Relaxed structures: Fm-3m NbN(100) on P63mc BeO(10-10)

6 cells of NbN(100) on 5 of BeO(10-10), with [001] along [0001]; the film is strained by +1.8% and −0.9% in the plane and +0.1% along its normal. The learned potential PET-MAD placed the film on the substrate, for up to three pairs of terminations. DFT then relaxed up to 6 Å on each side of the interface, with the rest of the substrate held and the rest of the film rigid, and the same atoms of each slab alone.

The strained slab of Fm-3m NbN(100) alone (36 N and 36 Nb atoms), relaxed in r2SCAN+rVV10:
72
Lattice="0 4.3662 0 -13.4435 0 0 0 0 25.6" pbc="T T F"
N -10.747 0.221 7.153
N -6.266 0.221 7.152
N -1.785 0.22 7.152
N -12.935 2.404 7.153
N -8.454 2.404 7.152
N -3.973 2.404 7.152
Nb -13.023 0.22 7.458
Nb -8.541 0.221 7.458
Nb -4.06 0.221 7.458
Nb -10.66 2.403 7.458
Nb -6.179 2.403 7.458
Nb -1.698 2.403 7.458
Nb -10.578 0.216 9.445
Nb -6.098 0.219 9.445
Nb -1.616 0.214 9.445
Nb -13.102 2.402 9.446
Nb -8.621 2.403 9.446
Nb -4.14 2.398 9.446
N -12.801 0.218 9.508
N -8.32 0.219 9.508
N -3.839 0.214 9.508
N -10.88 2.398 9.508
N -6.399 2.402 9.508
N -1.918 2.397 9.508
N -10.857 0.206 11.646
N -6.376 0.204 11.645
N -1.895 0.208 11.645
N -12.823 2.388 11.646
N -8.342 2.388 11.646
N -3.861 2.391 11.646
Nb -13.102 0.204 11.699
Nb -8.621 0.204 11.699
Nb -4.14 0.208 11.699
Nb -10.576 2.388 11.699
Nb -6.095 2.386 11.699
Nb -1.614 2.39 11.699
N -12.967 0.202 13.844
Nb -10.726 0.202 13.844
N -8.486 0.202 13.844
Nb -6.245 0.202 13.844
N -4.005 0.202 13.844
Nb -1.764 0.202 13.844
Nb -12.967 2.385 13.844
N -10.726 2.385 13.844
Nb -8.486 2.385 13.844
N -6.245 2.385 13.844
Nb -4.005 2.385 13.844
N -1.764 2.385 13.844
N -10.717 0.204 16.005
N -6.236 0.204 16.005
N -1.755 0.204 16.005
N -12.958 2.387 16.005
N -8.476 2.387 16.005
N -3.995 2.387 16.005
Nb -12.957 0.205 16.189
Nb -8.476 0.205 16.189
Nb -3.994 0.205 16.189
Nb -10.716 2.389 16.189
Nb -6.235 2.389 16.189
Nb -1.754 2.389 16.189
Nb -10.718 0.206 18.109
Nb -6.237 0.206 18.109
Nb -1.756 0.206 18.109
Nb -12.959 2.389 18.109
Nb -8.477 2.389 18.109
Nb -3.996 2.389 18.109
N -12.957 0.206 18.384
N -8.476 0.206 18.384
N -3.995 0.206 18.384
N -10.717 2.389 18.384
N -6.236 2.389 18.384
N -1.754 2.389 18.384
